Relaxed structures: I4/mcm Zr2Si(101) on Fm-3m CaF2(110)

3 cells of Zr2Si(101) on 4 of CaF2(110), with [010] along [1-1-2]; the film is strained by +4.1% and −4.8% in the plane and +0.3% along its normal. The learned potential PET-MAD placed the film on the substrate, for up to three pairs of terminations. DFT then relaxed up to 6 Å on each side of the interface, with the rest of the substrate held and the rest of the film rigid, and the same atoms of each slab alone.

The interface (40 Ca, 80 F, 18 Si and 36 Zr atoms), relaxed in r2SCAN+rVV10:
174
Lattice="3.8374 5.4269 0 -11.5121 5.4269 0 0 0 44.8" pbc="T T F"
F 0.003 1.426 7.074
F -7.671 4 7.082
F -3.834 4 7.082
F 0.003 4 7.082
F -7.672 6.853 7.074
F -3.835 6.853 7.074
F 0.003 6.853 7.074
F -7.671 9.427 7.082
Ca -5.753 2.713 7.262
Ca -1.916 2.713 7.262
Ca -9.591 8.14 7.262
Ca -5.753 8.14 7.262
Ca 0.001 0 8.933
Ca -7.673 5.427 8.933
Ca -3.836 5.427 8.933
Ca 0.001 5.427 8.933
F -1.917 1.349 9.037
F -5.754 4.078 9.038
F -1.916 4.078 9.038
F 1.921 4.078 9.038
F -9.591 6.775 9.037
F -5.754 6.775 9.037
F -1.917 6.775 9.037
F -5.754 9.505 9.038
F 0.001 1.355 10.92
F -7.674 4.071 10.921
F -3.836 4.071 10.921
F 0.001 4.071 10.921
F -7.673 6.782 10.92
F -3.836 6.782 10.92
F 0.001 6.782 10.92
F -7.674 9.498 10.921
Ca -5.755 2.713 10.956
Ca -1.918 2.713 10.956
Ca 1.919 2.713 10.956
Ca -5.755 8.14 10.956
Ca 0 0 12.85
F -1.919 1.357 12.85
F -5.756 4.07 12.85
F -1.919 4.07 12.85
F 1.919 4.07 12.85
Ca -7.675 5.427 12.85
Ca -3.837 5.427 12.85
Ca 0 5.427 12.85
F -9.593 6.784 12.85
F -5.756 6.784 12.85
F -1.919 6.784 12.85
F -5.756 9.497 12.85
F 0 1.357 14.768
Ca -5.756 2.713 14.768
Ca -1.919 2.713 14.768
Ca 1.919 2.713 14.768
F -7.675 4.07 14.768
F -3.837 4.07 14.768
F 0 4.07 14.768
F -7.675 6.784 14.768
F -3.837 6.784 14.768
F 0 6.784 14.768
Ca -5.756 8.14 14.768
F -7.675 9.497 14.768
Ca 0 0 16.687
F -1.919 1.357 16.687
F -5.756 4.07 16.687
F -1.919 4.07 16.687
F 1.919 4.07 16.687
Ca -7.675 5.427 16.687
Ca -3.837 5.427 16.687
Ca 0 5.427 16.687
F -9.593 6.784 16.687
F -5.756 6.784 16.687
F -1.919 6.784 16.687
F -5.756 9.497 16.687
F 0 1.357 18.606
Ca -5.756 2.713 18.606
Ca -1.919 2.713 18.606
Ca 1.919 2.713 18.606
F -7.675 4.07 18.606
F -3.837 4.07 18.606
F 0 4.07 18.606
F -7.675 6.784 18.606
F -3.837 6.784 18.606
F 0 6.784 18.606
Ca -5.756 8.14 18.606
F -7.675 9.497 18.606
F -1.943 1.341 20.506
F -5.628 4.108 20.507
F -1.887 4.056 20.545
F 1.858 4.053 20.522
Ca -7.649 5.416 20.539
Ca -0.027 5.431 20.496
Ca 3.813 5.4 20.496
F -9.538 6.776 20.499
F -1.951 6.806 20.513
F -5.856 9.513 20.497
Ca -3.804 5.459 20.571
F -5.73 6.813 20.611
F -7.652 3.814 22.051
F 0.047 1.354 22.285
F -0.09 6.763 22.341
Ca -1.905 2.631 22.417
Ca -9.621 8.071 22.378
Ca -5.717 2.817 22.46
F -3.679 4.047 22.538
Ca -5.749 8.254 22.468
F -7.865 9.479 22.484
F 0.014 4.029 22.574
F -7.689 6.812 22.577
F -3.717 6.752 22.651
F -9.448 4.806 23.624
F -5.936 4.602 23.857
F -1.897 1.042 23.986
Ca -11.44 5.495 24.269
Ca 0.001 5.5 24.277
Ca -3.971 5.418 24.401
F 1.217 2.035 24.579
Ca -7.683 5.721 24.588
F -5.791 7.258 24.66
F -1.089 7.444 24.689
F -1.94 4.49 24.828
F -8.637 9.306 25.382
Zr -4.533 2.314 26.796
Zr 0.968 2.333 26.753
Zr -5.566 7.701 26.816
Si -9.406 5.134 27.08
Si -4.373 5.136 27.231
Si 0.76 5.308 27.177
Zr -1.757 4.404 27.274
Zr -8.155 9.803 27.478
Zr -6.901 4.317 27.67
Zr -1.699 1.684 28.666
Zr -8.095 7.035 28.713
Zr -3.001 7.018 28.762
Si -10.669 6.214 29.128
Si -0.441 6.176 29.115
Si -5.557 6.194 29.2
Zr 0.895 3.676 29.486
Zr -5.535 9.094 29.535
Zr -4.214 3.641 29.552
Zr -6.892 4.375 30.892
Zr -1.771 4.382 30.866
Zr -8.171 9.821 30.875
Si -0.443 1.846 31.195
Si -6.846 7.274 31.238
Si -1.736 7.272 31.247
Zr -9.404 6.437 31.628
Zr -4.28 6.43 31.646
Zr 0.837 6.436 31.603
Zr -4.265 3.724 32.888
Zr 0.852 3.724 32.888
Zr -5.544 9.151 32.888
Si -1.705 2.867 33.296
Si -8.1 8.294 33.296
Si -2.984 8.294 33.296
Zr -0.385 0.332 33.647
Zr -6.781 5.758 33.647
Zr -1.664 5.758 33.647
Zr -9.431 6.489 35.014
Zr -4.314 6.489 35.014
Zr 0.802 6.489 35.014
Si -8.095 3.948 35.361
Si -2.978 3.949 35.361
Si 2.138 3.949 35.361
Zr -5.527 3.08 35.79
Zr -0.411 3.08 35.79
Zr -6.807 8.507 35.79
Zr -0.369 0.309 36.965
Zr -6.765 5.736 36.965
Zr -1.648 5.736 36.965
Si -9.309 4.984 37.487
Si -4.192 4.984 37.487
Si 0.924 4.984 37.487
Zr -2.937 2.443 37.666
Zr -9.332 7.87 37.666
Zr -4.216 7.87 37.666

The strained slab of I4/mcm Zr2Si(101) alone (18 Si and 36 Zr atoms), relaxed in r2SCAN+rVV10:
54
Lattice="3.8374 5.4269 0 -11.5121 5.4269 0 0 0 24" pbc="T T F"
Zr -4.284 2.272 6.605
Zr 0.832 2.271 6.605
Zr -5.564 7.698 6.605
Si -9.388 5.194 6.805
Si -4.272 5.194 6.805
Si 0.845 5.194 6.805
Zr -6.828 4.415 7.283
Zr -1.712 4.415 7.283
Zr -8.107 9.842 7.283
Zr -1.664 1.647 8.454
Zr -8.059 7.074 8.454
Zr -2.943 7.074 8.454
Si -10.612 6.194 8.909
Si -5.496 6.194 8.909
Si -0.379 6.194 8.908
Zr -4.171 3.658 9.246
Zr 0.946 3.658 9.246
Zr -5.45 9.085 9.246
Zr -6.834 4.393 10.617
Zr -1.717 4.393 10.617
Zr -8.113 9.819 10.618
Si -0.387 1.852 10.961
Si -6.783 7.279 10.961
Si -1.666 7.279 10.961
Zr -9.34 6.449 11.378
Zr -4.224 6.449 11.378
Zr 0.893 6.449 11.378
Zr -4.205 3.735 12.631
Zr 0.911 3.735 12.631
Zr -5.484 9.162 12.631
Si -1.645 2.878 13.04
Si -8.041 8.305 13.04
Si -2.924 8.305 13.04
Zr -0.325 0.343 13.391
Zr -6.721 5.769 13.391
Zr -1.605 5.769 13.391
Zr -9.371 6.5 14.758
Zr -4.255 6.5 14.758
Zr 0.862 6.5 14.758
Si -8.035 3.96 15.105
Si -2.919 3.959 15.105
Si 2.198 3.959 15.105
Zr -5.468 3.091 15.533
Zr -0.351 3.091 15.533
Zr -6.747 8.518 15.533
Zr -0.31 0.32 16.708
Zr -6.705 5.747 16.708
Zr -1.589 5.747 16.708
Si -9.249 4.995 17.231
Si -4.133 4.995 17.231
Si 0.984 4.995 17.231
Zr -2.877 2.454 17.41
Zr -9.273 7.881 17.41
Zr -4.156 7.881 17.41
